Relaxed surfaces of Al3Ru2 (I4/mmm)

Miller indices refer to the conventional cell with roughly a = 3.1 Å, c = 14.3 Å. A slab's termination, or an adsorbate's site, needn't be the most stable one. Unless it was free, the lattice is the bulk crystal's, which may come from another functional.

A (001) slab (6 Al and 4 Ru atoms), relaxed in r2SCAN:
10
Lattice="3.0766 0 0 0 3.0766 0 0 0 27.0999" pbc="T T F"
Al 0 0 7.286
Ru 1.538 1.538 8.456
Al 0 0 10.009
Ru 1.538 1.538 11.495
Al 0 0 12.764
Al 1.538 1.538 14.336
Ru 0 0 15.605
Al 1.538 1.538 17.091
Ru 0 0 18.644
Al 1.538 1.538 19.814

A (001) slab with F added as an adsorbate (24 Al, 1 F and 16 Ru atoms), relaxed in r2SCAN with the first 20 atoms held:
41
Lattice="6.1533 0 0 0 6.1533 0 0 0 27.0999" pbc="T T F"
Al 0 0 6.036
Al 3.077 0 6.036
Al 0 3.077 6.036
Al 3.077 3.077 6.036
Ru 1.538 1.538 7.206
Ru 4.615 1.538 7.206
Ru 1.538 4.615 7.206
Ru 4.615 4.615 7.206
Al 0 0 8.759
Al 3.077 0 8.759
Al 0 3.077 8.759
Al 3.077 3.077 8.759
Ru 1.538 1.538 10.245
Ru 4.615 1.538 10.245
Ru 1.538 4.615 10.245
Ru 4.615 4.615 10.245
Al 0 0 11.514
Al 3.077 0 11.514
Al 0 3.077 11.514
Al 3.077 3.077 11.514
Al 1.538 1.538 13.083
Al 4.615 1.538 13.078
Al 1.538 4.615 13.078
Al 4.615 4.615 13.081
Ru 0.001 0.001 14.336
Ru 3.076 0.001 14.336
Ru 0.001 3.076 14.336
Ru 3.076 3.076 14.336
Al 4.615 1.538 15.834
Al 1.538 4.615 15.834
Al 4.615 4.615 15.842
Al 1.538 1.538 15.873
Ru 0.008 0.008 17.367
Ru 3.069 0.008 17.367
Ru 0.008 3.069 17.367
Ru 3.069 3.069 17.367
Al 4.615 1.538 18.539
Al 1.538 4.615 18.539
Al 4.615 4.615 18.531
Al 1.538 1.538 18.772
F 1.538 1.538 20.453

A (001) slab with F added as an adsorbate (24 Al, 1 F and 16 Ru atoms), relaxed in r2SCAN with the first 20 atoms held:
41
Lattice="6.1533 0 0 0 6.1533 0 0 0 27.0999" pbc="T T F"
Al 0 0 6.036
Al 3.077 0 6.036
Al 0 3.077 6.036
Al 3.077 3.077 6.036
Ru 1.538 1.538 7.206
Ru 4.615 1.538 7.206
Ru 1.538 4.615 7.206
Ru 4.615 4.615 7.206
Al 0 0 8.759
Al 3.077 0 8.759
Al 0 3.077 8.759
Al 3.077 3.077 8.759
Ru 1.538 1.538 10.245
Ru 4.615 1.538 10.245
Ru 1.538 4.615 10.245
Ru 4.615 4.615 10.245
Al 0 0 11.514
Al 3.077 0 11.514
Al 0 3.077 11.514
Al 3.077 3.077 11.514
Al 1.538 1.532 13.084
Al 4.615 1.526 13.086
Al 1.538 4.621 13.084
Al 4.615 4.628 13.086
Ru 0.003 0 14.34
Ru 3.074 0 14.34
Ru 3.082 3.077 14.35
Ru 6.147 3.077 14.35
Al 1.538 1.607 15.845
Al 1.538 4.547 15.845
Al 4.615 1.566 15.868
Al 4.615 4.587 15.868
Ru 0.022 0 17.269
Ru 3.054 0 17.269
Ru 3.127 3.077 17.492
Ru 6.103 3.077 17.492
Al 1.538 1.513 18.532
Al 1.538 4.64 18.532
Al 4.615 1.376 18.691
Al 4.615 4.778 18.691
F 4.615 0 20.051
